Relaxed structures from a DFT study of CCHCHCHCO adsorbed on Rh(111) precovered with 7.9 O per nm²

They can include metastable forms and reference structures, such as a clean host or a free molecule. Learned potentials proposed many of the starting structures, and made any amorphous part.

A slab (C5H3O9Rh64), relaxed in rev-vdW-DF2 with the first 32 atoms held:
81
Lattice="10.7803 0 0 -5.3901 9.336 0 0 0 22.5" pbc="T T F"
Rh 0 1.556 6
Rh 2.695 1.556 6
Rh 5.39 1.556 6
Rh 8.085 1.556 6
Rh -1.347 3.89 6
Rh 1.347 3.89 6
Rh 4.043 3.89 6
Rh 6.738 3.89 6
Rh -2.695 6.224 6
Rh 0 6.224 6
Rh 2.695 6.224 6
Rh 5.39 6.224 6
Rh -4.043 8.558 6
Rh -1.348 8.558 6
Rh 1.348 8.558 6
Rh 4.043 8.558 6
Rh 1.347 0.778 8.2
Rh 4.043 0.778 8.2
Rh 6.738 0.778 8.2
Rh 9.433 0.778 8.2
Rh 0 3.112 8.2
Rh 2.695 3.112 8.2
Rh 5.39 3.112 8.2
Rh 8.085 3.112 8.2
Rh -1.347 5.446 8.2
Rh 1.347 5.446 8.2
Rh 4.043 5.446 8.2
Rh 6.738 5.446 8.2
Rh -2.695 7.78 8.2
Rh 0 7.78 8.2
Rh 2.695 7.78 8.2
Rh 5.39 7.78 8.2
Rh -1.35 2.338 10.341
Rh 1.351 7 10.335
Rh 6.735 6.999 10.343
Rh 0.01 0.001 10.387
Rh 5.39 0.007 10.389
Rh 1.347 2.337 10.382
Rh 4.034 2.34 10.371
Rh 6.755 2.343 10.362
Rh -2.673 4.672 10.369
Rh 0 4.682 10.356
Rh 2.708 4.658 10.402
Rh 5.379 4.665 10.393
Rh -1.347 6.994 10.386
Rh 4.051 6.991 10.406
Rh -2.695 9.331 10.388
Rh 2.692 9.327 10.381
Rh 5.324 1.555 12.547
Rh 0 1.576 12.639
Rh 2.681 1.55 12.625
Rh -1.346 3.913 12.578
Rh 1.339 3.879 12.599
Rh 6.749 3.882 12.571
Rh -4.032 8.59 12.649
Rh -1.359 8.608 12.617
Rh 1.322 8.563 12.632
Rh 8.035 1.564 12.665
Rh 5.393 6.138 12.681
Rh -2.665 6.191 12.682
Rh -0.033 6.229 12.692
Rh 2.725 6.163 12.67
Rh 4.033 8.57 12.695
Rh 4.008 3.826 12.779
C 6.689 2.357 13.814
O -0.043 3.15 13.848
O 5.412 7.747 13.838
O 2.673 7.757 13.843
O 9.42 0.828 13.871
O 1.354 5.397 13.867
O 6.764 5.352 13.906
O -2.672 7.831 13.855
O -0.034 7.854 13.867
C 2.646 1.886 14.605
C 5.579 2.147 14.655
C 3.29 3.216 14.791
C 4.693 3.328 14.81
H 2.66 3.989 15.245
H 5.142 4.239 15.218
H 5.496 1.285 15.329
O 2.133 1.188 15.435

A slab (C5H3O9Rh64), relaxed in rev-vdW-DF2 with the first 32 atoms held:
81
Lattice="10.7803 0 0 -5.3901 9.336 0 0 0 22.5" pbc="T T F"
Rh 0 1.556 6
Rh 2.695 1.556 6
Rh 5.39 1.556 6
Rh 8.085 1.556 6
Rh -1.347 3.89 6
Rh 1.347 3.89 6
Rh 4.043 3.89 6
Rh 6.738 3.89 6
Rh -2.695 6.224 6
Rh 0 6.224 6
Rh 2.695 6.224 6
Rh 5.39 6.224 6
Rh -4.043 8.558 6
Rh -1.348 8.558 6
Rh 1.348 8.558 6
Rh 4.043 8.558 6
Rh 1.347 0.778 8.2
Rh 4.043 0.778 8.2
Rh 6.738 0.778 8.2
Rh 9.433 0.778 8.2
Rh 0 3.112 8.2
Rh 2.695 3.112 8.2
Rh 5.39 3.112 8.2
Rh 8.085 3.112 8.2
Rh -1.347 5.446 8.2
Rh 1.347 5.446 8.2
Rh 4.043 5.446 8.2
Rh 6.738 5.446 8.2
Rh -2.695 7.78 8.2
Rh 0 7.78 8.2
Rh 2.695 7.78 8.2
Rh 5.39 7.78 8.2
Rh -4.05 7.017 10.342
Rh 0.004 0.006 10.399
Rh 5.399 0.003 10.393
Rh -1.339 2.329 10.361
Rh 1.34 2.336 10.363
Rh 4.027 2.332 10.362
Rh 6.744 2.321 10.363
Rh 0.003 4.669 10.367
Rh 2.698 4.673 10.38
Rh 5.393 4.679 10.391
Rh 8.087 4.658 10.391
Rh -1.351 7.004 10.353
Rh 1.365 7.007 10.373
Rh 4.042 7.004 10.392
Rh -2.68 9.326 10.353
Rh 2.698 9.332 10.385
Rh 2.696 1.508 12.516
Rh -2.724 6.228 12.496
Rh -0.09 6.221 12.51
Rh 5.353 1.554 12.582
Rh -1.344 3.943 12.644
Rh 1.355 3.91 12.581
Rh 4.007 3.869 12.6
Rh 6.675 3.884 12.631
Rh 3.991 8.547 12.616
Rh 8.116 1.574 12.657
Rh 5.43 6.241 12.667
Rh -3.991 8.537 12.691
Rh -1.328 8.558 12.702
Rh 1.301 8.661 12.71
Rh 0.036 1.533 12.936
Rh 2.652 6.236 12.919
O 1.565 0.747 13.941
O 9.334 0.678 13.932
O 5.317 3.081 13.876
O 8.059 3.213 13.852
O 0.032 3.278 13.912
O 2.672 4.498 13.94
O -3.9 6.924 13.907
O 4.141 7.049 13.931
C 1.139 7.072 13.853
C 6.024 0.208 14.53
C 0.015 6.713 14.639
C -0.777 9.11 14.714
C -1.035 7.718 14.809
H 3.937 0.487 15.198
H -0.018 5.797 15.238
O 6.753 0.726 15.333
H -1.973 7.397 15.271

A slab (C5H3O9Rh64), relaxed in rev-vdW-DF2 with the first 32 atoms held:
81
Lattice="10.7803 0 0 -5.3901 9.336 0 0 0 22.5" pbc="T T F"
Rh 0 1.556 6
Rh 2.695 1.556 6
Rh 5.39 1.556 6
Rh 8.085 1.556 6
Rh -1.347 3.89 6
Rh 1.347 3.89 6
Rh 4.043 3.89 6
Rh 6.738 3.89 6
Rh -2.695 6.224 6
Rh 0 6.224 6
Rh 2.695 6.224 6
Rh 5.39 6.224 6
Rh -4.043 8.558 6
Rh -1.348 8.558 6
Rh 1.348 8.558 6
Rh 4.043 8.558 6
Rh 1.347 0.778 8.2
Rh 4.043 0.778 8.2
Rh 6.738 0.778 8.2
Rh 9.433 0.778 8.2
Rh 0 3.112 8.2
Rh 2.695 3.112 8.2
Rh 5.39 3.112 8.2
Rh 8.085 3.112 8.2
Rh -1.347 5.446 8.2
Rh 1.347 5.446 8.2
Rh 4.043 5.446 8.2
Rh 6.738 5.446 8.2
Rh -2.695 7.78 8.2
Rh 0 7.78 8.2
Rh 2.695 7.78 8.2
Rh 5.39 7.78 8.2
Rh 5.388 9.331 10.319
Rh 5.377 -0.001 10.388
Rh -1.342 2.323 10.383
Rh 1.339 2.334 10.367
Rh 4.047 2.331 10.388
Rh 6.752 2.332 10.351
Rh 0.008 4.673 10.394
Rh 2.698 4.671 10.371
Rh 5.389 4.674 10.371
Rh 8.084 4.666 10.388
Rh -4.037 6.995 10.387
Rh -1.347 6.987 10.378
Rh 1.337 6.994 10.386
Rh 4.029 7.003 10.37
Rh -2.688 9.328 10.387
Rh 2.693 9.314 10.366
Rh 6.725 3.895 12.548
Rh -1.375 8.592 12.535
Rh -0.006 1.548 12.634
Rh 5.374 1.547 12.633
Rh 8.056 1.544 12.625
Rh 2.73 1.558 12.625
Rh -1.456 3.834 12.57
Rh -2.741 6.189 12.623
Rh 5.387 6.227 12.612
Rh 2.632 6.284 12.618
Rh -4.016 8.522 12.617
Rh 1.327 8.537 12.605
Rh 1.283 3.866 12.664
Rh 4.006 3.924 12.727
Rh 4.049 8.56 12.682
Rh -0.054 6.231 12.945
O 1.408 0.745 13.831
O 6.687 0.741 13.863
O 9.406 0.835 13.87
O 2.641 3.08 13.891
O 5.483 3.133 13.856
C -0.096 4.502 13.88
O 4.006 5.529 13.857
O 5.46 7.734 13.868
O 1.439 7.119 13.979
C -1.467 6.909 14.293
O -1.406 8.145 14.59
C -1.028 3.948 14.799
C -2.463 6.015 14.848
C -2.211 4.648 15.133
H -0.845 2.969 15.25
H -3.303 6.495 15.362
H 7.812 4.109 15.71

A slab (C5H3O9Rh64), relaxed in rev-vdW-DF2 with the first 32 atoms held:
81
Lattice="10.7803 0 0 -5.3901 9.336 0 0 0 22.5" pbc="T T F"
Rh 0 1.556 6
Rh 2.695 1.556 6
Rh 5.39 1.556 6
Rh 8.085 1.556 6
Rh -1.347 3.89 6
Rh 1.347 3.89 6
Rh 4.043 3.89 6
Rh 6.738 3.89 6
Rh -2.695 6.224 6
Rh 0 6.224 6
Rh 2.695 6.224 6
Rh 5.39 6.224 6
Rh -4.043 8.558 6
Rh -1.348 8.558 6
Rh 1.348 8.558 6
Rh 4.043 8.558 6
Rh 1.347 0.778 8.2
Rh 4.043 0.778 8.2
Rh 6.738 0.778 8.2
Rh 9.433 0.778 8.2
Rh 0 3.112 8.2
Rh 2.695 3.112 8.2
Rh 5.39 3.112 8.2
Rh 8.085 3.112 8.2
Rh -1.347 5.446 8.2
Rh 1.347 5.446 8.2
Rh 4.043 5.446 8.2
Rh 6.738 5.446 8.2
Rh -2.695 7.78 8.2
Rh 0 7.78 8.2
Rh 2.695 7.78 8.2
Rh 5.39 7.78 8.2
Rh 6.742 2.337 10.345
Rh 5.386 9.332 10.325
Rh 5.396 0.002 10.405
Rh 4.045 2.338 10.378
Rh 9.443 2.312 10.382
Rh 1.354 2.362 10.362
Rh -2.693 4.669 10.378
Rh 0.01 4.678 10.362
Rh 2.708 4.674 10.363
Rh 5.389 4.668 10.37
Rh -4.037 7.009 10.377
Rh -1.343 6.989 10.37
Rh 1.34 6.994 10.376
Rh 4.028 6.984 10.38
Rh -2.7 9.329 10.378
Rh 2.7 9.315 10.355
Rh 0.021 1.568 12.538
Rh -1.415 3.827 12.541
Rh -1.355 8.581 12.52
Rh 2.665 1.529 12.621
Rh 5.384 1.506 12.634
Rh 8.14 1.546 12.589
Rh 6.748 3.912 12.593
Rh -2.719 6.23 12.633
Rh 5.404 6.251 12.598
Rh 4.069 8.533 12.631
Rh 1.336 8.59 12.619
Rh 1.331 3.869 12.693
Rh 2.685 6.229 12.681
Rh -4.053 8.57 12.659
Rh 4.06 3.862 12.838
Rh -0.093 6.219 12.922
O 8.157 0.025 13.848
O 6.806 2.342 13.808
O 1.284 0.838 13.885
O 4.01 2.163 13.904
C -0.113 4.505 13.866
O 2.658 4.69 13.923
O 5.511 4.778 13.892
O 1.392 7.119 13.917
O 5.394 7.736 13.909
C -1.471 6.922 14.287
O -1.394 8.165 14.563
C -0.999 3.974 14.837
C -2.419 6.035 14.923
C -2.143 4.692 15.249
H -0.797 2.995 15.28
H -3.26 6.525 15.425
H 7.909 4.165 15.87

A slab (O8Rh64), relaxed in rev-vdW-DF2 with the first 32 atoms held:
72
Lattice="10.7803 0 0 -5.3901 9.336 0 0 0 22.5" pbc="T T F"
Rh 0 1.556 6
Rh 2.695 1.556 6
Rh 5.39 1.556 6
Rh 8.085 1.556 6
Rh -1.347 3.89 6
Rh 1.347 3.89 6
Rh 4.043 3.89 6
Rh 6.738 3.89 6
Rh -2.695 6.224 6
Rh 0 6.224 6
Rh 2.695 6.224 6
Rh 5.39 6.224 6
Rh -4.043 8.558 6
Rh -1.348 8.558 6
Rh 1.348 8.558 6
Rh 4.043 8.558 6
Rh 1.347 0.778 8.2
Rh 4.043 0.778 8.2
Rh 6.738 0.778 8.2
Rh 9.433 0.778 8.2
Rh 0 3.112 8.2
Rh 2.695 3.112 8.2
Rh 5.39 3.112 8.2
Rh 8.085 3.112 8.2
Rh -1.347 5.446 8.2
Rh 1.347 5.446 8.2
Rh 4.043 5.446 8.2
Rh 6.738 5.446 8.2
Rh -2.695 7.78 8.2
Rh 0 7.78 8.2
Rh 2.695 7.78 8.2
Rh 5.39 7.78 8.2
Rh -1.351 2.342 10.336
Rh 4.041 2.338 10.345
Rh -4.042 7.001 10.344
Rh 1.349 7.002 10.341
Rh 0.004 0.002 10.389
Rh 1.341 2.337 10.383
Rh 6.748 2.335 10.362
Rh -2.679 4.676 10.384
Rh -0.002 4.683 10.371
Rh 2.694 4.676 10.384
Rh 5.391 4.681 10.367
Rh -1.346 6.99 10.392
Rh 4.052 7.001 10.398
Rh -2.696 9.327 10.388
Rh 0.003 9.323 10.377
Rh 2.693 9.329 10.377
Rh 2.743 1.573 12.518
Rh 5.396 1.611 12.509
Rh 4.044 3.841 12.523
Rh 8.014 1.608 12.575
Rh 1.389 3.845 12.649
Rh 6.745 3.827 12.558
Rh -1.347 3.904 12.6
Rh -1.347 8.626 12.623
Rh 0.021 1.577 12.65
Rh 5.384 6.139 12.675
Rh -2.67 6.163 12.702
Rh -0.02 6.22 12.695
Rh 2.726 6.175 12.659
Rh -4.012 8.597 12.652
Rh 1.314 8.604 12.65
Rh 4.039 8.575 12.69
O 9.335 0.886 13.819
O 2.672 7.775 13.834
O 5.428 7.758 13.834
O -0.033 3.145 13.856
O 6.735 5.262 13.882
O 1.394 5.385 13.866
O -2.666 7.823 13.856
O -0.032 7.855 13.865
